Relaxed structures from a DFT study of the 30° Shockley partial in AlP (F-43m)

They can include metastable forms and reference structures, such as a clean host or a free molecule. Learned potentials proposed many of the starting structures, and made any amorphous part.

A clean dipole's atoms and cell (142 Al and 142 P atoms), relaxed in r2SCAN:
284
Lattice="20.4878 -18.852 1.037 19.6062 18.852 -1.2627 0 0 7.7474" pbc="T T T"
P 10.638 9.061 -0.592
Al 26.308 9.698 -0.649
P 26.285 12.09 -0.614
Al 24.108 6.585 -0.486
P 24.057 8.958 -0.53
Al 19.591 9.778 -0.457
Al 12.862 9.896 -0.503
P 19.618 12.149 -0.464
P 12.876 12.303 -0.516
Al 21.87 12.908 -0.506
Al 15.156 12.993 -0.462
P 21.94 15.281 -0.463
P 15.072 5.865 -0.414
P 21.841 5.861 -0.393
Al 17.33 6.644 -0.386
P 17.335 9.017 -0.445
Al 17.498 16.112 -0.413
Al 21.919 3.509 -0.26
P 19.651 2.748 -0.236
P 24.02 -0.455 0.034
P 17.399 -0.385 -0.028
Al 12.78 0.241 0.031
Al 19.637 0.396 -0.041
P 22.077 -3.549 0.141
Al 17.614 -2.738 0.136
Al 26.189 0.34 0.101
P 15.407 -3.525 0.22
Al 24.304 -2.779 0.172
P 26.685 -6.628 0.282
Al 15.459 -5.885 0.287
P 28.896 -3.373 0.329
P 13.229 -6.61 0.415
Al 28.909 -5.775 0.373
Al 11.047 -2.513 0.467
Al 8.883 -5.934 0.555
P 8.927 -3.556 0.615
P 35.705 -3.492 0.615
Al 31.087 -2.464 0.552
Al 4.579 -2.788 0.743
P 38.193 -0.375 0.707
Al 9.512 0.167 0.73
P 4.847 -0.421 0.831
P 31.359 0.022 0.817
Al 35.985 0.456 0.75
P 29.989 1.842 0.795
P 36.152 2.81 0.848
Al 2.613 0.383 0.896
Al 31.72 3.581 0.851
P 9.532 2.577 1.132
Al 4.996 3.522 1.058
P 31.717 5.914 1.056
Al 27.539 6.471 1.248
Al 7.292 6.641 1.211
P 27.381 8.89 1.269
Al 25.198 12.878 1.34
P 25.229 5.824 1.445
P 11.735 5.854 1.417
P 13.971 9.073 1.447
Al 22.956 9.741 1.415
P 22.96 12.114 1.42
Al 11.716 3.468 1.477
Al 20.719 6.633 1.539
Al 13.964 6.682 1.503
P 20.701 8.997 1.479
Al 16.23 9.817 1.486
P 16.26 12.19 1.477
Al 18.52 12.943 1.478
P 18.595 15.311 1.515
Al 20.857 16.083 1.487
Al 25.364 3.485 1.615
P 18.461 5.878 1.563
P 16.244 2.746 1.658
P 23.073 2.735 1.691
Al 18.507 3.52 1.681
P 20.751 -0.396 1.919
Al 16.264 0.398 1.89
Al 22.968 0.393 1.937
P 14.01 -0.412 1.972
P 23.234 -16.1 2.076
Al 18.783 -15.285 2.096
P 18.731 -3.525 2.082
P 25.497 -3.495 2.134
Al 20.954 -2.75 2.061
P 27.435 -0.311 2.094
P 25.529 -12.96 2.172
P 18.823 -12.927 2.172
Al 21.06 -12.158 2.155
Al 14.327 -12.144 2.248
P 21.076 -9.795 2.18
Al 16.589 -9.023 2.225
Al 23.312 -9.018 2.188
P 16.573 -6.661 2.219
P 23.3 -6.654 2.163
Al 18.797 -5.887 2.159
Al 25.537 -5.861 2.203
Al 14.3 -2.749 2.156
Al 27.721 -2.63 2.236
P 14.359 -9.774 2.303
P 27.799 -9.819 2.259
P 30.033 -6.574 2.329
Al 9.949 -9.088 2.424
Al 30.018 -8.974 2.363
Al 12.114 -5.827 2.369
Al 32.25 -5.712 2.449
P 12.075 -3.416 2.385
P 9.954 -6.714 2.474
P 32.266 -3.273 2.49
Al 7.854 -2.79 2.575
Al 34.603 -2.678 2.555
P 5.64 -3.599 2.661
P 8.244 -0.449 2.661
P 34.837 -0.329 2.681
Al 39.339 0.406 2.65
P 1.468 -0.401 2.827
Al 5.996 0.366 2.775
Al 32.676 0.581 2.751
Al 28.571 1.704 2.751
P 32.864 2.895 2.786
Al 35.084 3.636 2.793
P 6.115 2.728 2.992
Al 30.549 6.633 3.022
Al 8.394 3.411 3.067
P 28.52 5.565 3.161
P 8.405 5.812 3.155
Al 26.308 9.698 3.225
Al 10.619 6.665 3.325
P 24.057 8.958 3.343
P 10.638 9.061 3.282
P 26.285 12.089 3.26
Al 24.108 6.585 3.387
P 17.335 9.017 3.429
Al 19.591 9.778 3.417
Al 12.862 9.896 3.37
P 19.618 12.149 3.41
P 12.876 12.303 3.357
Al 21.87 12.908 3.368
Al 15.156 12.993 3.412
P 21.94 15.281 3.411
P 12.824 2.62 3.477
P 26.486 2.643 3.546
P 15.072 5.865 3.46
P 21.841 5.861 3.48
Al 17.33 6.644 3.488
Al 17.498 16.112 3.46
P 19.651 2.748 3.638
Al 15.078 3.479 3.566
Al 21.919 3.509 3.614
P 17.399 -0.385 3.845
Al 19.637 0.396 3.833
P 24.02 -0.455 3.908
Al 12.775 0.24 3.906
P 19.88 -16.081 4.026
Al 22.123 -15.31 4.019
P 22.077 -3.549 4.015
Al 24.304 -2.779 4.046
Al 17.613 -2.739 4.01
Al 26.189 0.34 3.975
P 22.175 -12.944 4.087
Al 24.415 -12.166 4.109
Al 17.713 -12.137 4.119
P 24.44 -9.795 4.129
Al 19.949 -9.022 4.118
P 19.921 -6.664 4.098
Al 22.151 -5.899 4.091
P 15.407 -3.525 4.094
P 15.48 -12.877 4.168
P 17.719 -9.783 4.154
Al 26.681 -9.012 4.184
P 26.685 -6.628 4.156
Al 15.459 -5.884 4.161
Al 28.909 -5.775 4.246
P 28.896 -3.373 4.202
P 11.058 -9.84 4.341
Al 13.238 -8.997 4.255
P 13.229 -6.61 4.289
Al 11.049 -2.516 4.34
Al 8.883 -5.934 4.428
Al 31.087 -2.464 4.426
P 8.927 -3.556 4.489
P 35.705 -3.492 4.489
Al 4.579 -2.788 4.617
P 38.193 -0.375 4.581
Al 9.512 0.168 4.603
Al 35.985 0.456 4.624
P 4.847 -0.421 4.704
P 31.359 0.022 4.69
P 29.989 1.842 4.669
P 36.152 2.81 4.722
Al 31.72 3.581 4.724
Al 2.613 0.383 4.77
Al 4.996 3.522 4.932
P 31.717 5.914 4.93
P 9.532 2.578 5.005
Al 27.539 6.472 5.121
Al 7.292 6.641 5.084
P 27.381 8.89 5.143
Al 25.198 12.878 5.214
Al 11.716 3.468 5.35
P 25.23 5.824 5.319
P 11.735 5.854 5.291
P 13.971 9.073 5.32
Al 22.956 9.741 5.289
P 22.96 12.114 5.294
P 18.461 5.878 5.437
Al 20.719 6.633 5.412
Al 13.964 6.682 5.377
P 20.701 8.997 5.353
Al 16.23 9.817 5.359
P 16.26 12.19 5.35
Al 18.52 12.943 5.351
P 18.595 15.311 5.389
Al 20.857 16.083 5.361
P 16.244 2.747 5.531
Al 25.364 3.485 5.488
P 23.073 2.735 5.564
Al 18.507 3.52 5.555
P 14.01 -0.412 5.844
P 20.751 -0.396 5.792
Al 16.264 0.398 5.763
Al 22.968 0.393 5.811
Al 20.954 -2.75 5.935
P 23.234 -16.1 5.95
Al 18.783 -15.285 5.97
P 25.529 -12.96 6.046
P 18.823 -12.927 6.046
Al 21.06 -12.158 6.029
P 23.3 -6.654 6.037
Al 18.797 -5.887 6.033
P 18.731 -3.525 5.956
P 25.497 -3.495 6.007
Al 14.3 -2.749 6.03
P 27.436 -0.311 5.968
Al 14.327 -12.144 6.121
P 21.076 -9.795 6.053
P 27.799 -9.819 6.132
Al 16.589 -9.023 6.099
Al 23.312 -9.018 6.061
P 16.573 -6.661 6.092
Al 25.537 -5.861 6.077
Al 27.721 -2.631 6.11
P 14.359 -9.774 6.176
Al 30.018 -8.974 6.237
P 30.033 -6.574 6.202
Al 12.114 -5.826 6.242
Al 9.949 -9.088 6.297
P 9.954 -6.714 6.348
Al 32.25 -5.713 6.323
P 12.075 -3.415 6.26
P 32.266 -3.273 6.363
Al 7.854 -2.79 6.449
Al 34.603 -2.678 6.429
P 5.64 -3.599 6.535
P 8.244 -0.449 6.535
Al 39.338 0.406 6.524
P 34.837 -0.329 6.555
Al 5.996 0.366 6.649
Al 32.675 0.581 6.624
Al 28.571 1.704 6.625
P 1.468 -0.401 6.701
P 32.864 2.895 6.66
Al 35.084 3.636 6.667
P 6.115 2.728 6.866
Al 8.394 3.411 6.941
Al 30.549 6.633 6.895
P 28.52 5.565 7.034
P 8.405 5.812 7.029
Al 10.619 6.665 7.199
P 12.824 2.621 7.351
P 26.486 2.643 7.419
Al 15.079 3.48 7.44
P 19.88 -16.081 7.899
Al 22.123 -15.31 7.893
P 15.48 -12.877 8.041
P 22.175 -12.944 7.961
Al 24.415 -12.166 7.982
Al 17.713 -12.137 7.993
P 17.719 -9.783 8.028
P 24.44 -9.795 8.003
Al 19.949 -9.022 7.992
P 19.921 -6.664 7.972
Al 22.151 -5.899 7.965
Al 13.238 -8.997 8.129
Al 26.681 -9.012 8.058
P 11.058 -9.84 8.215
